Relaxed structures from a DFT study of an As dangling bond (backed by two Ga and one Al) near the interface of Al2O3 on As-terminated GaAs(001)

They can include metastable forms and reference structures, such as a clean host or a free molecule. Learned potentials proposed many of the starting structures, and made any amorphous part.

A reaction's end (Al56As56Ga48H5O78, charge +1), relaxed in r2SCAN:
243
Lattice="11.3358 0 0 0 11.3358 0 -0.0883 -0.3394 31.3893" pbc="T T T"
As 9.679 3.556 0.039
As 3.601 3.669 0.345
As 1.723 7.29 0.308
As 7.553 7.338 0.297
As 0.871 0.371 0.379
As 10.305 10.018 0.577
As 4.857 10.185 0.728
As 6.558 0.637 0.915
Ga 8.626 5.337 1.399
Ga 3.154 5.728 1.449
Ga 11.157 2.479 1.547
Ga 5.39 2.727 1.783
Ga 0.098 8.143 1.917
Ga 5.976 8.275 1.886
Ga 2.767 11.043 1.906
Ga 8.588 11.003 2.087
H 2.045 4.782 2.712
As 7.109 4.015 3.006
As 9.888 6.699 3.129
As 4.389 6.877 3.184
As 4.139 1.201 3.297
As 9.961 1.208 3.316
As 1.149 3.696 3.334
As 1.461 9.573 3.342
As 7.193 9.607 3.479
Ga 8.42 2.606 4.601
Ga 5.736 5.347 4.563
Ga 11.222 5.332 4.677
Ga 2.877 8.144 4.694
Ga 8.593 8.091 4.733
Ga 0.012 11.038 4.704
Ga 5.624 11.077 4.693
Ga 2.775 2.531 4.784
As 4.263 3.997 6.037
As 1.417 6.707 6.037
As 7.068 1.153 6.055
As 9.829 3.941 6.104
As 7.083 6.73 6.085
As 4.244 9.609 6.089
As 9.959 9.586 6.095
As 1.39 1.087 6.158
Ga 11.279 2.517 7.516
Ga 5.644 2.553 7.475
Ga 2.83 5.347 7.506
Ga 0.034 8.155 7.483
Ga 5.671 8.187 7.487
Ga 2.826 10.999 7.546
Ga 8.489 11.022 7.467
Ga 8.459 5.342 7.55
As 4.254 1.119 8.895
As 9.883 1.086 8.916
As 1.394 3.922 8.899
As 7.043 3.924 8.932
As 4.24 6.784 8.901
As 9.918 6.77 8.892
As 1.41 9.559 8.919
As 7.083 9.604 8.89
Ga 2.817 2.507 10.325
Ga 8.463 2.502 10.338
Ga 11.305 5.336 10.315
Ga 5.646 5.37 10.328
Ga 8.495 8.174 10.314
Ga 5.677 11.042 10.313
Ga 11.302 10.967 10.314
Ga 2.822 8.169 10.353
As 1.396 1.048 11.687
As 4.231 3.96 11.719
As 9.847 3.962 11.726
As 1.393 6.721 11.734
As 7.09 6.757 11.742
As 4.247 9.628 11.703
As 7.09 1.083 11.771
As 9.874 9.574 11.751
Ga 11.254 2.459 13.021
Ga 5.687 2.58 13.117
Ga 11.263 8.095 13.127
Ga 5.684 8.231 13.091
Ga 2.802 5.322 13.182
Ga 2.835 11.017 13.153
Ga 8.492 10.987 13.227
Ga 8.449 5.342 13.255
As 1.359 3.774 14.441
As 9.954 1.099 14.544
As 4.258 1.202 14.489
As 4.288 6.823 14.504
As 1.383 9.501 14.464
As 7.036 9.55 14.621
As 7.035 3.9 14.688
As 9.908 6.736 14.675
Ga 11.225 5.037 15.909
Ga 2.827 8.184 15.926
Ga 0.111 10.981 15.903
Ga 5.658 11.142 15.905
Ga 2.795 2.501 15.997
Ga 5.484 5.319 16.023
Ga 8.531 2.433 16.081
Ga 8.536 8.231 16.125
As 1.914 6.067 17.01
As 3.701 10.203 17.146
As 9.571 10.158 17.135
As 1.848 0.613 17.394
As 3.699 4.35 17.439
As 7.033 1.03 17.54
As 10.129 3.582 17.496
As 7.045 6.692 17.489
H 5.935 2.116 17.713
H 1.418 6.289 18.426
Al 8.689 5.202 18.56
Al 10.037 9.833 19.396
Al 4.242 10.246 19.49
O 9.732 6.106 19.654
Al 6.392 7.383 19.709
O 10.902 8.319 19.938
O 5.067 8.72 20.009
O 5.308 0.273 20.077
O 8.178 4.327 20.124
O 8.407 10.118 20.104
O 2.723 1.976 20.242
O 2.24 7.489 20.212
O 2.574 10.3 20.162
Al 7.266 0.113 20.262
Al 1.475 0.558 20.379
O 5.472 3.231 20.396
O 5.128 6.243 20.434
Al 1.193 9.063 20.376
O 0.058 10.641 20.4
O 8.254 1.587 20.543
Al 4.438 1.778 20.551
O 0.254 1.949 20.58
O 0.35 4.618 20.589
Al 1.541 5.904 20.737
Al 3.943 7.538 20.693
Al 7.239 3.054 20.783
O 2.836 4.674 20.779
O 7.741 7.732 20.779
Al 1.529 3.255 20.903
Al 9.882 4.744 20.882
Al 9.589 7.412 20.884
Al 4.587 4.681 21.101
Al 9.981 1.648 21.26
Al 7.869 9.224 21.843
O 9.691 3.259 22.042
O 9.725 6.044 22.127
O 9.604 8.889 22.133
O 7.197 10.905 22.097
O 1.067 9.044 22.154
O 1.764 0.599 22.257
O 4.392 1.678 22.323
O 3.764 7.695 22.43
Al 10.934 10.111 22.36
O 10.142 0.394 22.482
O 1.317 6.358 22.463
O 7.003 2.89 22.564
O 4.841 4.506 22.822
O 1.478 3.421 22.851
Al 3.394 0.372 22.995
Al 2.067 7.892 22.997
O 4.127 10.221 22.959
O 6.673 8.511 23.159
Al 4.93 8.789 23.261
Al 5.441 2.594 23.414
Al 8.562 3.045 23.387
Al 1.334 1.779 23.535
Al 1.31 5.039 23.638
Al 7.502 0.212 23.725
Al 9.512 5.923 23.839
O 8.629 1.536 24.213
O 11.198 10.313 24.171
O 6.004 0.921 24.347
O 8.482 4.496 24.342
O 8.742 7.369 24.439
Al 10.037 0.392 24.498
O 2.731 1.117 24.474
Al 4.595 5.039 24.549
O 2.756 5.592 24.537
O 8.646 10.401 24.541
O -0.039 1.782 24.587
O 11.081 5.332 24.567
O 2.047 8.439 24.666
Al 6.727 7.648 24.804
O 4.956 3.308 24.924
O 4.912 8.213 24.934
O 6.273 5.914 25.002
Al 9.107 8.873 25.311
Al 0.769 9.492 25.376
Al 7.489 4.873 25.809
Al 3.472 8.98 25.808
O 4.244 10.574 25.947
Al 5.609 0.344 25.976
Al 2.848 0.517 26.151
O 7.566 8.498 26.249
Al 2.723 6.036 26.315
O 10.714 8.73 26.273
Al -0.024 1.956 26.36
Al 10.792 5.067 26.357
O 1.903 10.319 26.375
O 10.294 0.497 26.497
O 4.118 5.015 26.46
O 8.997 5.591 26.586
Al 4.724 3.371 26.696
O 4.452 1.501 26.814
O 1.696 1.827 26.816
O 6.982 0.041 26.919
O 10.621 3.444 26.934
O 6.545 3.825 26.946
O 1.101 5.592 26.859
O 3.145 7.66 26.977
Al 7.705 8.378 27.973
Al 11.099 8.665 28.084
Al 10.316 0.298 28.267
O 3.764 3.127 28.421
Al 8.84 5.633 28.365
O 7.42 6.709 28.48
Al 6.938 0.111 28.633
Al 1.703 2.329 28.55
O 9.396 8.579 28.614
Al 4.445 1.373 28.707
O 11.185 1.758 28.739
Al 6.808 3.553 28.714
O 10.545 5.486 28.701
Al 1.03 5.683 28.712
O 1.001 7.564 28.651
O 0.186 10.319 28.657
Al 2.924 7.679 28.793
O 8.483 3.995 28.857
O 5.136 -0.258 28.983
O 6.231 1.913 28.979
Al 10.534 3.532 29.05
O 2.855 5.849 29.03
O 8.793 -0.018 29.117
O 2.66 0.892 29.099
O 1.063 3.883 29.096
O 7.091 9.504 29.213
O 4.817 7.755 29.311
O 2.937 9.429 29.328
O 5.655 4.843 29.392
Al 1.744 10.73 29.538
Al 3.891 4.48 29.593
Al 6.105 6.554 29.734
Al 4.744 9.526 29.718
Al 8.783 9.689 29.959
H 6.856 0.458 30.851
H 0.762 5.861 31.06

A reaction's end (Al56As56Ga48H5O78, charge +1), relaxed in r2SCAN:
243
Lattice="11.3358 0 0 0 11.3358 0 -0.0883 -0.3394 31.3893" pbc="T T T"
As 9.715 3.576 0.07
As 3.637 3.526 0.286
As 7.547 7.345 0.297
As 0.885 0.421 0.379
As 10.321 10.07 0.56
As 1.415 6.843 0.728
As 4.852 10.168 0.729
As 6.565 0.603 0.915
Ga 8.602 5.336 1.404
Ga 11.193 2.559 1.644
Ga 5.409 2.687 1.774
Ga 2.892 5.176 1.873
Ga 5.924 8.22 1.882
Ga 2.766 11.061 1.9
Ga 11.241 8.27 2.036
Ga 8.577 10.994 2.103
As 7.093 4.013 3.011
As 4.298 6.794 3.127
As 1.323 3.869 3.213
As 9.815 6.699 3.186
As 4.138 1.197 3.306
As 9.952 1.21 3.312
As 1.466 9.585 3.35
As 7.155 9.576 3.469
Ga 8.421 2.613 4.601
Ga 11.288 5.335 4.623
Ga 5.699 5.353 4.559
Ga 2.74 2.567 4.737
Ga 2.879 8.11 4.685
Ga 0.004 11.054 4.71
Ga 5.618 11.072 4.692
Ga 8.539 8.095 4.777
As 7.065 1.154 6.049
As 4.249 3.984 6.033
As 1.407 6.718 6.047
As 1.39 1.109 6.14
As 9.862 3.957 6.063
As 7.046 6.718 6.101
As 4.234 9.601 6.075
As 9.947 9.591 6.093
Ga 11.274 2.524 7.502
Ga 5.638 2.55 7.469
Ga 2.826 5.344 7.5
Ga 8.47 5.334 7.526
Ga 0.022 8.162 7.485
Ga 5.649 8.186 7.495
Ga 2.818 11.005 7.524
Ga 8.483 11.027 7.466
As 4.248 1.115 8.887
As 9.88 1.093 8.91
As 1.388 3.922 8.895
As 7.048 3.922 8.917
As 4.226 6.78 8.906
As 9.909 6.769 8.885
As 1.405 9.568 8.911
As 7.074 9.605 8.886
Ga 2.812 2.506 10.317
Ga 8.459 2.503 10.333
Ga 11.299 5.336 10.309
Ga 5.649 5.367 10.317
Ga 2.811 8.172 10.349
Ga 8.487 8.173 10.308
Ga 5.67 11.041 10.309
Ga 11.297 10.972 10.307
As 1.392 1.049 11.685
As 4.231 3.958 11.71
As 9.842 3.962 11.723
As 1.385 6.722 11.73
As 7.085 6.755 11.74
As 4.241 9.627 11.701
As 9.87 9.574 11.743
As 7.085 1.083 11.766
Ga 11.25 2.46 13.018
Ga 5.683 2.579 13.113
Ga 11.257 8.096 13.123
Ga 5.678 8.229 13.087
Ga 2.799 5.321 13.173
Ga 2.83 11.017 13.15
Ga 8.488 10.987 13.221
Ga 8.445 5.341 13.252
As 1.357 3.774 14.437
As 9.95 1.098 14.54
As 4.255 1.2 14.488
As 4.283 6.82 14.503
As 1.377 9.501 14.462
As 7.032 9.549 14.617
As 7.032 3.897 14.686
As 9.904 6.735 14.672
Ga 11.223 5.036 15.904
Ga 2.821 8.182 15.923
Ga 0.106 10.981 15.901
Ga 5.655 11.139 15.902
Ga 2.793 2.5 15.996
Ga 5.48 5.315 16.021
Ga 8.53 2.432 16.078
Ga 8.532 8.229 16.12
As 1.911 6.063 17.012
As 3.697 10.201 17.143
As 9.569 10.154 17.134
As 1.844 0.612 17.394
As 3.697 4.347 17.439
As 7.036 1.023 17.541
As 10.128 3.58 17.493
As 7.043 6.688 17.486
H 5.938 2.109 17.721
H 1.409 6.277 18.43
Al 8.688 5.2 18.557
Al 10.038 9.829 19.394
Al 4.241 10.242 19.485
O 9.732 6.103 19.653
Al 6.394 7.38 19.706
O 10.903 8.316 19.94
O 5.069 8.718 20.009
O 5.307 0.268 20.078
O 8.178 4.324 20.123
O 8.408 10.115 20.105
O 2.725 1.973 20.244
O 2.242 7.49 20.208
O 2.576 10.299 20.164
Al 7.267 0.111 20.256
Al 1.476 0.555 20.378
O 5.474 3.225 20.395
O 5.129 6.239 20.431
Al 1.194 9.062 20.375
O 0.058 10.638 20.399
O 8.256 1.584 20.545
Al 4.439 1.773 20.551
O 0.255 1.944 20.581
O 0.349 4.613 20.585
Al 1.539 5.902 20.722
Al 3.944 7.534 20.689
Al 7.241 3.05 20.784
O 2.835 4.672 20.777
O 7.741 7.729 20.778
Al 1.529 3.252 20.898
Al 9.881 4.74 20.879
Al 9.589 7.408 20.883
Al 4.587 4.677 21.095
Al 9.983 1.643 21.262
Al 7.87 9.223 21.84
O 9.694 3.255 22.042
O 9.725 6.039 22.127
O 9.604 8.885 22.133
O 7.197 10.903 22.097
O 1.069 9.044 22.154
O 1.766 0.595 22.259
O 4.397 1.673 22.325
O 1.311 6.357 22.45
O 3.766 7.692 22.427
Al 10.934 10.105 22.36
O 10.146 0.389 22.485
O 7.005 2.888 22.565
O 1.476 3.416 22.846
O 4.845 4.5 22.816
Al 3.395 0.372 22.998
Al 2.067 7.887 22.99
O 4.115 10.214 22.987
O 6.675 8.509 23.159
Al 4.931 8.783 23.26
Al 5.444 2.591 23.417
Al 8.564 3.044 23.387
Al 1.337 1.777 23.536
Al 1.306 5.036 23.62
Al 7.503 0.211 23.725
Al 9.515 5.923 23.839
O 8.632 1.534 24.213
O 11.188 10.296 24.178
O 8.486 4.495 24.342
O 6.007 0.924 24.35
O 8.75 7.371 24.44
Al 10.038 0.387 24.498
O 2.735 1.121 24.477
Al 4.605 5.039 24.538
O 2.76 5.589 24.509
O 8.644 10.401 24.545
O -0.037 1.773 24.587
O 11.088 5.336 24.566
O 2.043 8.421 24.665
Al 6.732 7.652 24.805
O 4.968 3.315 24.929
O 4.913 8.213 24.936
O 6.278 5.917 24.999
Al 9.117 8.874 25.313
Al 0.771 9.48 25.378
Al 7.492 4.875 25.809
Al 3.473 8.996 25.796
Al 5.616 0.357 25.984
O 4.256 10.581 25.96
Al 2.856 0.523 26.157
O 7.573 8.499 26.249
Al 2.721 6.051 26.265
O 10.724 8.72 26.289
Al -0.022 1.954 26.358
Al 10.799 5.071 26.357
O 1.919 10.309 26.361
O 10.3 0.494 26.504
O 4.108 5.029 26.453
O 9.003 5.591 26.584
Al 4.722 3.386 26.702
O 4.457 1.513 26.819
O 1.696 1.827 26.815
O 6.992 0.052 26.923
O 10.633 3.448 26.929
O 1.115 5.609 26.855
O 6.546 3.839 26.955
O 3.142 7.661 26.961
Al 7.71 8.378 27.973
Al 11.108 8.661 28.104
Al 10.322 0.297 28.275
O 3.766 3.144 28.421
Al 8.848 5.632 28.362
O 7.429 6.707 28.476
Al 6.941 0.121 28.637
Al 1.706 2.327 28.551
O 9.4 8.577 28.625
Al 4.447 1.384 28.718
O 11.186 1.762 28.745
Al 6.815 3.559 28.721
O 10.557 5.494 28.69
Al 1.047 5.681 28.699
O 1.016 7.563 28.698
O 0.199 10.318 28.661
Al 2.955 7.68 28.758
O 8.496 3.994 28.861
O 5.139 -0.252 28.985
O 6.239 1.918 28.983
O 8.797 -0.023 29.124
O 2.663 0.88 29.074
Al 10.538 3.533 29.064
O 1.072 3.888 29.092
O 2.849 5.877 29.132
O 7.086 9.501 29.212
O 4.829 7.758 29.288
O 5.659 4.848 29.399
O 2.939 9.406 29.363
Al 3.899 4.475 29.632
Al 1.754 10.73 29.552
Al 6.115 6.555 29.732
Al 4.766 9.527 29.721
Al 8.774 9.684 29.966
H 6.855 0.441 30.849
H 0.531 5.912 30.975
H 2.184 7.47 31.335

A reaction's end (Al56As56Ga48H5O78, charge +1), relaxed in r2SCAN:
243
Lattice="11.3358 0 0 0 11.3358 0 -0.0883 -0.3394 31.3893" pbc="T T T"
As 9.685 3.518 0.055
As 3.604 3.573 0.294
As 1.836 7.062 0.318
As 7.542 7.325 0.317
As 0.915 0.481 0.364
As 10.313 10.161 0.538
As 4.863 10.17 0.736
As 6.57 0.615 0.919
Ga 8.538 5.269 1.347
Ga 0.431 8.486 1.582
Ga 11.194 2.591 1.651
Ga 5.382 2.719 1.751
Ga 2.787 5.323 1.785
Ga 5.91 8.206 1.893
Ga 2.806 11.107 1.898
Ga 8.57 11.004 2.134
H 10.579 7.54 2.58
As 7.074 3.997 3.027
As 4.297 6.78 3.131
As 1.334 3.914 3.182
As 4.163 1.228 3.311
As 9.955 1.225 3.316
As 9.66 6.501 3.303
As 1.521 9.643 3.374
As 7.152 9.567 3.472
Ga 8.413 2.603 4.614
Ga 5.684 5.354 4.566
Ga 2.736 2.593 4.713
Ga 11.303 5.275 4.676
Ga 2.904 8.103 4.673
Ga -0.013 11.067 4.709
Ga 5.619 11.073 4.698
Ga 8.503 8.104 4.825
As 4.241 3.985 6.041
As 1.406 6.729 6.042
As 1.394 1.118 6.127
As 7.061 1.149 6.062
As 9.848 3.929 6.1
As 7.025 6.704 6.13
As 4.232 9.602 6.082
As 9.952 9.588 6.099
Ga 11.278 2.504 7.521
Ga 5.629 2.55 7.476
Ga 8.466 5.331 7.549
Ga 2.819 5.35 7.502
Ga 0.024 8.159 7.493
Ga 5.637 8.189 7.513
Ga 2.815 11.013 7.522
Ga 8.482 11.024 7.475
As 4.243 1.115 8.894
As 9.879 1.082 8.924
As 1.385 3.923 8.899
As 7.04 3.917 8.928
As 4.216 6.78 8.917
As 9.909 6.77 8.894
As 1.405 9.573 8.912
As 7.073 9.604 8.895
Ga 2.809 2.508 10.323
Ga 8.456 2.5 10.341
Ga 11.298 5.335 10.317
Ga 5.643 5.368 10.326
Ga 8.486 8.173 10.317
Ga 5.667 11.042 10.316
Ga 11.297 10.966 10.319
Ga 2.805 8.176 10.357
As 1.391 1.05 11.689
As 4.227 3.958 11.717
As 9.839 3.962 11.727
As 1.382 6.724 11.737
As 7.082 6.756 11.744
As 4.239 9.629 11.707
As 7.083 1.082 11.772
As 9.868 9.572 11.752
Ga 11.248 2.461 13.022
Ga 5.681 2.58 13.119
Ga 11.255 8.095 13.132
Ga 5.677 8.231 13.092
Ga 2.798 5.324 13.179
Ga 2.829 11.021 13.156
Ga 8.486 10.987 13.228
Ga 8.443 5.343 13.257
As 1.356 3.776 14.439
As 9.948 1.1 14.543
As 4.253 1.203 14.492
As 4.283 6.824 14.505
As 1.377 9.504 14.465
As 7.03 9.55 14.622
As 7.03 3.9 14.689
As 9.902 6.736 14.677
Ga 11.223 5.038 15.907
Ga 2.822 8.186 15.926
Ga 0.106 10.984 15.903
Ga 5.654 11.143 15.906
Ga 2.791 2.504 16
Ga 5.479 5.319 16.024
Ga 8.529 2.434 16.081
Ga 8.53 8.231 16.125
As 1.91 6.07 17.009
As 3.696 10.205 17.146
As 9.567 10.158 17.134
As 1.843 0.616 17.396
As 3.694 4.353 17.44
As 7.036 1.027 17.541
As 10.128 3.581 17.494
As 7.043 6.69 17.488
H 5.939 2.113 17.721
H 1.41 6.292 18.424
Al 8.69 5.203 18.558
Al 10.041 9.833 19.394
Al 4.246 10.247 19.489
O 9.736 6.106 19.649
Al 6.396 7.383 19.708
O 10.907 8.32 19.935
O 5.072 8.72 20.007
O 5.311 0.274 20.077
O 8.18 4.33 20.122
O 8.412 10.12 20.103
O 2.728 1.979 20.239
O 2.245 7.49 20.21
O 2.578 10.301 20.16
Al 7.27 0.114 20.263
Al 1.48 0.56 20.376
O 5.476 3.233 20.395
O 5.133 6.243 20.434
Al 1.198 9.063 20.374
O 0.062 10.642 20.397
O 8.256 1.589 20.541
Al 4.442 1.78 20.549
O 0.259 1.951 20.58
O 0.354 4.621 20.587
Al 1.545 5.906 20.737
Al 3.947 7.538 20.692
Al 7.243 3.056 20.783
O 2.84 4.676 20.777
O 7.746 7.733 20.775
Al 1.534 3.257 20.901
Al 9.886 4.745 20.878
Al 9.594 7.412 20.879
Al 4.59 4.682 21.102
Al 9.985 1.649 21.258
Al 7.875 9.225 21.84
O 9.695 3.261 22.039
O 9.729 6.045 22.122
O 9.61 8.889 22.129
O 7.202 10.905 22.096
O 1.072 9.045 22.152
O 1.772 0.6 22.253
O 4.397 1.681 22.322
O 3.77 7.696 22.429
Al 10.94 10.111 22.357
O 10.145 0.394 22.477
O 1.324 6.361 22.463
O 7.007 2.895 22.564
O 1.488 3.424 22.847
O 4.843 4.508 22.822
Al 3.401 0.372 22.994
Al 2.074 7.896 22.997
O 4.138 10.223 22.954
O 6.681 8.51 23.157
Al 4.938 8.789 23.259
Al 5.445 2.596 23.413
Al 8.567 3.048 23.386
Al 1.345 1.782 23.531
Al 1.318 5.041 23.637
Al 7.507 0.212 23.725
Al 9.518 5.925 23.833
O 8.633 1.537 24.209
O 11.204 10.315 24.167
O 6.008 0.922 24.342
O 8.491 4.497 24.342
O 8.752 7.371 24.437
Al 10.044 0.394 24.49
O 2.737 1.116 24.473
O 2.759 5.596 24.541
O 8.652 10.402 24.539
O -0.035 1.788 24.573
Al 4.601 5.041 24.551
O 11.086 5.333 24.56
O 2.057 8.451 24.664
Al 6.736 7.649 24.802
O 4.966 3.309 24.925
O 4.922 8.215 24.933
O 6.283 5.916 25
Al 9.117 8.874 25.31
Al 0.778 9.501 25.375
Al 7.497 4.875 25.809
Al 3.482 8.979 25.805
O 4.244 10.575 25.943
Al 5.609 0.345 25.97
Al 2.851 0.524 26.155
O 7.577 8.495 26.249
Al -0.017 1.967 26.344
Al 10.796 5.068 26.347
Al 2.729 6.034 26.323
O 10.726 8.732 26.272
O 1.901 10.33 26.383
O 10.308 0.502 26.485
O 4.129 5.02 26.455
O 9.004 5.594 26.59
Al 4.73 3.373 26.697
O 4.46 1.501 26.812
O 1.7 1.846 26.802
O 6.981 0.035 26.91
O 10.624 3.448 26.926
O 6.554 3.828 26.948
O 1.098 5.601 26.858
O 3.148 7.665 26.976
Al 7.714 8.372 27.972
Al 11.115 8.665 28.082
Al 10.329 0.307 28.252
O 3.773 3.13 28.41
Al 8.848 5.627 28.369
Al 1.711 2.334 28.541
O 7.431 6.707 28.49
Al 6.939 0.115 28.623
O 9.411 8.578 28.61
Al 4.45 1.375 28.71
O 11.193 1.763 28.735
Al 6.815 3.552 28.715
O 10.549 5.484 28.718
Al 1.035 5.681 28.71
O 1.01 7.563 28.669
O 0.189 10.321 28.66
Al 2.936 7.671 28.793
O 8.492 3.989 28.863
O 5.142 -0.26 28.989
O 6.241 1.909 28.974
O 2.868 5.838 29.001
O 8.801 -0.001 29.092
O 2.665 0.881 29.055
Al 10.539 3.532 29.062
O 1.068 3.884 29.099
O 7.111 9.507 29.209
O 4.826 7.757 29.311
O 2.935 9.419 29.345
O 5.663 4.841 29.396
Al 1.753 10.736 29.528
Al 3.898 4.47 29.605
Al 6.11 6.55 29.739
Al 4.74 9.526 29.726
Al 8.802 9.714 29.921
H 6.893 0.412 30.859
H 0.623 5.911 31.055

A reaction's end (Al56As56Ga48H5O78, charge +1), relaxed in r2SCAN:
243
Lattice="11.3358 0 0 0 11.3358 0 -0.0883 -0.3394 31.3893" pbc="T T T"
As 9.7 3.559 0.065
As 3.639 3.524 0.282
As 7.557 7.341 0.29
As 0.883 0.421 0.379
As 1.494 7.16 0.383
As 10.295 10.097 0.564
As 4.845 10.171 0.729
As 6.561 0.602 0.912
Ga 8.62 5.336 1.403
H 1.454 6.002 1.42
Ga 11.195 2.544 1.621
Ga 5.425 2.674 1.776
Ga 5.939 8.228 1.864
Ga 11.286 8.256 1.939
Ga 2.759 11.054 1.911
Ga 3.03 5.055 2.006
Ga 8.573 11.009 2.109
As 7.099 4.017 3.009
As 9.856 6.711 3.148
As 4.305 6.82 3.136
As 1.317 3.834 3.235
As 4.143 1.191 3.308
As 9.959 1.217 3.317
As 1.448 9.576 3.339
As 7.162 9.573 3.467
Ga 8.426 2.618 4.602
Ga 11.293 5.347 4.617
Ga 5.71 5.355 4.564
Ga 2.859 8.126 4.689
Ga 0.007 11.047 4.705
Ga 5.625 11.067 4.692
Ga 2.756 2.544 4.762
Ga 8.566 8.088 4.751
As 7.071 1.154 6.047
As 4.257 3.985 6.037
As 1.388 1.096 6.149
As 9.869 3.963 6.059
As 1.411 6.716 6.051
As 7.064 6.724 6.091
As 4.237 9.599 6.075
As 9.949 9.588 6.09
Ga 5.646 2.548 7.471
Ga 11.277 2.526 7.501
Ga 2.831 5.344 7.503
Ga 8.476 5.335 7.523
Ga 0.022 8.162 7.485
Ga 5.658 8.185 7.488
Ga 2.823 11 7.53
Ga 8.487 11.026 7.464
As 4.253 1.115 8.888
As 9.884 1.092 8.907
As 1.392 3.922 8.895
As 7.055 3.923 8.915
As 4.235 6.781 8.903
As 9.912 6.769 8.886
As 1.408 9.565 8.912
As 7.078 9.605 8.885
Ga 2.815 2.505 10.317
Ga 8.464 2.503 10.332
Ga 11.302 5.336 10.31
Ga 5.654 5.367 10.317
Ga 2.817 8.17 10.349
Ga 8.49 8.174 10.308
Ga 5.675 11.04 10.309
Ga 11.301 10.972 10.307
As 1.396 1.048 11.685
As 4.235 3.958 11.709
As 9.846 3.961 11.723
As 1.389 6.722 11.73
As 7.089 6.755 11.739
As 4.245 9.627 11.701
As 9.873 9.575 11.742
As 7.09 1.083 11.765
Ga 11.253 2.459 13.018
Ga 5.686 2.579 13.112
Ga 11.26 8.096 13.122
Ga 5.682 8.229 13.087
Ga 2.803 5.321 13.173
Ga 2.834 11.017 13.15
Ga 8.492 10.987 13.221
Ga 8.449 5.341 13.252
As 1.361 3.774 14.436
As 9.953 1.098 14.54
As 4.258 1.201 14.487
As 4.287 6.821 14.501
As 1.38 9.501 14.461
As 7.035 9.549 14.617
As 7.034 3.898 14.685
As 9.907 6.736 14.671
Ga 11.226 5.037 15.904
Ga 2.825 8.183 15.921
Ga 0.109 10.981 15.901
Ga 5.658 11.14 15.902
Ga 2.795 2.5 15.995
Ga 5.483 5.317 16.021
Ga 8.532 2.432 16.078
Ga 8.535 8.23 16.121
As 1.913 6.065 17.009
As 3.7 10.201 17.143
As 9.571 10.156 17.134
As 1.847 0.612 17.393
As 3.699 4.349 17.437
As 7.035 1.026 17.539
As 10.13 3.582 17.492
As 7.045 6.69 17.487
H 5.937 2.111 17.714
H 1.415 6.283 18.426
Al 8.69 5.2 18.558
Al 10.037 9.83 19.395
Al 4.241 10.244 19.486
O 9.731 6.103 19.654
Al 6.392 7.381 19.706
O 10.902 8.316 19.939
O 5.067 8.719 20.009
O 5.307 0.269 20.078
O 8.178 4.324 20.122
O 8.407 10.115 20.105
O 2.723 1.974 20.243
O 2.24 7.489 20.211
O 2.574 10.298 20.162
Al 7.265 0.111 20.26
Al 1.475 0.555 20.378
O 5.472 3.228 20.395
O 5.128 6.241 20.433
Al 1.193 9.061 20.375
O 0.057 10.639 20.399
O 8.255 1.584 20.544
Al 4.438 1.775 20.551
O 0.254 1.945 20.581
O 0.349 4.615 20.587
Al 1.539 5.902 20.73
Al 3.943 7.536 20.691
Al 7.239 3.051 20.782
O 2.835 4.672 20.778
O 7.74 7.729 20.778
Al 1.528 3.253 20.9
Al 9.881 4.74 20.881
Al 9.588 7.408 20.884
Al 4.586 4.678 21.098
Al 9.981 1.644 21.261
Al 7.869 9.223 21.841
O 9.692 3.256 22.042
O 9.725 6.04 22.128
O 9.603 8.885 22.133
O 7.196 10.903 22.097
O 1.067 9.043 22.154
O 1.766 0.596 22.258
O 4.394 1.676 22.324
O 3.765 7.693 22.429
Al 10.933 10.105 22.36
O 10.143 0.389 22.483
O 1.313 6.357 22.458
O 7.003 2.889 22.564
O 1.476 3.418 22.849
O 4.841 4.502 22.819
Al 3.395 0.372 22.997
Al 2.067 7.89 22.993
O 4.122 10.217 22.974
O 6.674 8.508 23.16
Al 4.931 8.785 23.26
Al 5.441 2.594 23.415
Al 8.562 3.044 23.386
Al 1.336 1.778 23.534
Al 1.306 5.037 23.631
Al 7.501 0.21 23.725
Al 9.514 5.921 23.841
O 8.629 1.534 24.212
O 11.189 10.299 24.176
O 6.004 0.924 24.347
O 8.482 4.494 24.341
O 8.748 7.37 24.44
Al 10.036 0.388 24.496
O 2.732 1.12 24.476
Al 4.599 5.039 24.544
O 2.756 5.59 24.524
O 8.643 10.4 24.543
O -0.039 1.775 24.583
O 11.084 5.334 24.571
O 2.045 8.432 24.665
Al 6.731 7.651 24.805
O 4.965 3.313 24.928
O 4.913 8.215 24.936
O 6.274 5.917 25
Al 9.115 8.873 25.312
Al 0.769 9.485 25.379
Al 7.488 4.873 25.808
Al 3.471 8.99 25.799
Al 5.609 0.354 25.978
O 4.247 10.58 25.953
Al 2.849 0.522 26.156
O 7.572 8.499 26.249
Al 2.721 6.043 26.291
O 10.722 8.722 26.287
Al -0.025 1.956 26.353
Al 10.794 5.071 26.364
O 1.909 10.315 26.369
O 10.298 0.495 26.499
O 4.113 5.024 26.457
O 8.995 5.589 26.584
Al 4.722 3.38 26.701
O 4.452 1.51 26.817
O 1.693 1.831 26.814
O 6.983 0.048 26.916
O 10.628 3.445 26.93
O 1.107 5.607 26.862
O 6.545 3.833 26.954
O 3.138 7.664 26.966
Al 7.709 8.377 27.973
Al 11.105 8.662 28.101
Al 10.319 0.299 28.269
O 3.767 3.138 28.427
Al 8.841 5.629 28.361
O 7.424 6.708 28.476
Al 6.936 0.117 28.63
Al 1.697 2.326 28.551
O 9.399 8.579 28.623
Al 4.443 1.379 28.713
O 11.183 1.76 28.745
Al 6.81 3.555 28.721
O 10.55 5.489 28.684
Al 1.04 5.678 28.71
O 1.01 7.564 28.702
O 0.192 10.319 28.662
Al 2.949 7.676 28.77
O 8.489 3.992 28.864
O 5.134 -0.256 28.983
O 6.234 1.913 28.981
O 8.791 -0.017 29.113
O 2.659 0.882 29.076
Al 10.533 3.531 29.067
O 1.066 3.885 29.103
O 2.857 5.861 29.07
O 7.087 9.504 29.209
O 4.824 7.758 29.295
O 5.658 4.848 29.4
O 2.933 9.41 29.358
Al 1.749 10.731 29.548
Al 3.896 4.482 29.618
Al 6.112 6.556 29.732
Al 4.753 9.527 29.721
Al 8.774 9.693 29.959
H 6.849 0.45 30.849
H 0.333 6.031 31.014
